Relaxed crystal structures

La3Ir3Si2 (Pnma), relaxed in r2SCAN:
{"group": "Pnma", "cell": {"a": 7.821, "b": 14.907, "c": 5.95}, "sites": [["La", "4c", 0.1605, 0.25, 0.1052], ["La", "8d", 0.0225, 0.1085, 0.645], ["Ir", "4c", 0.3181, 0.25, 0.5433], ["Ir", "8d", 0.1561, 0.0405, 0.1043], ["Si", "8d", 0.1352, 0.5938, 0.8673]]}

W2Ir2PtB5 (Imm2), relaxed in r2SCAN:
{"group": "Imm2", "cell": {"a": 2.89, "b": 15.791, "c": 4.719}, "sites": [["W", "4d", 0, 0.3468, 0], ["Ir", "4d", 0, 0.0954, 0.0019], ["Pt", "2a", 0, 0, 0.4973], ["B", "2b", 0, 0.5, 0.6376], ["B", "4d", 0, 0.2215, 0.2012], ["B", "4d", 0, 0.2209, 0.8001]]}

Th7Ir3 (P63mc), relaxed in r2SCAN:
{"group": "P6_3mc", "cell": {"a": 10.056, "c": 6.332}, "sites": [["Th", "2b", "1/3", "2/3", 0], ["Th", "6c", 0.1279, 0.8721, 0.1917], ["Th", "6c", 0.4577, 0.5423, 0.4896], ["Ir", "6c", 0.1872, 0.8128, 0.7468]]}

YZr3Ir2 (Pmc21), relaxed in r2SCAN:
{"group": "Pmc2_1", "cell": {"a": 4.561, "b": 8.225, "c": 6.841}, "sites": [["Y", "2a", 0, 0.0722, 0], ["Zr", "2a", 0, 0.3373, 0.363], ["Zr", "2b", 0.5, 0.1741, 0.6559], ["Zr", "2b", 0.5, 0.4238, 0.019], ["Ir", "2a", 0, 0.3421, 0.753], ["Ir", "2b", 0.5, 0.172, 0.2661]]}

Zr2Ir3Si5 (Ibam), relaxed in r2SCAN:
{"group": "Ibam", "cell": {"a": 9.942, "b": 10.929, "c": 5.774}, "sites": [["Zr", "8j", 0.219, 0.3661, 0], ["Ir", "4a", 0, 0, 0.25], ["Ir", "8j", 0.1174, 0.6393, 0], ["Si", "4b", 0.5, 0, 0.25], ["Si", "8g", 0, 0.2284, 0.25], ["Si", "8j", 0.1562, 0.1057, 0]]}

LiLa2Ir4Ge3 (P-4m2), relaxed in r2SCAN:
{"group": "P-4m2", "cell": {"a": 4.175, "c": 10.564}, "sites": [["Li", "1a", 0, 0, 0], ["La", "2g", 0, 0.5, 0.2436], ["Ir", "1c", 0.5, 0.5, 0.5], ["Ir", "1d", 0, 0, 0.5], ["Ir", "2g", 0, 0.5, 0.8614], ["Ge", "1b", 0.5, 0.5, 0], ["Ge", "2g", 0, 0.5, 0.626]]}

La4IrHg (F-43m), relaxed in r2SCAN:
{"group": "F-43m", "cell": {"a": 14.243}, "sites": [["La", "16e", 0.0983, 0.0983, 0.0983], ["La", "24f", 0.3094, 0, 0], ["La", "24g", 0.5587, 0.25, 0.25], ["Ir", "16e", 0.8909, 0.8909, 0.8909], ["Hg", "16e", 0.3327, 0.3327, 0.3327]]}

La7Ir5 (C2/m), relaxed in r2SCAN:
{"group": "C2/m", "cell": {"a": 13.743, "b": 4.096, "c": 12.378, "beta": 105.55}, "sites": [["La", "2a", 0, 0, 0], ["La", "4i", 0.1545, 0, 0.5497], ["La", "4i", 0.2374, 0, 0.8604], ["La", "4i", 0.4554, 0, 0.7144], ["Ir", "2d", 0, 0.5, 0.5], ["Ir", "4i", 0.1964, 0, 0.3125], ["Ir", "4i", 0.3859, 0, 0.0765]]}

Lu4IrCd (F-43m), relaxed in r2SCAN:
{"group": "F-43m", "cell": {"a": 13.268}, "sites": [["Lu", "16e", 0.0995, 0.0995, 0.0995], ["Lu", "24f", 0.312, 0, 0], ["Lu", "24g", 0.5589, 0.25, 0.25], ["Ir", "16e", 0.8914, 0.8914, 0.8914], ["Cd", "16e", 0.3308, 0.3308, 0.3308]]}
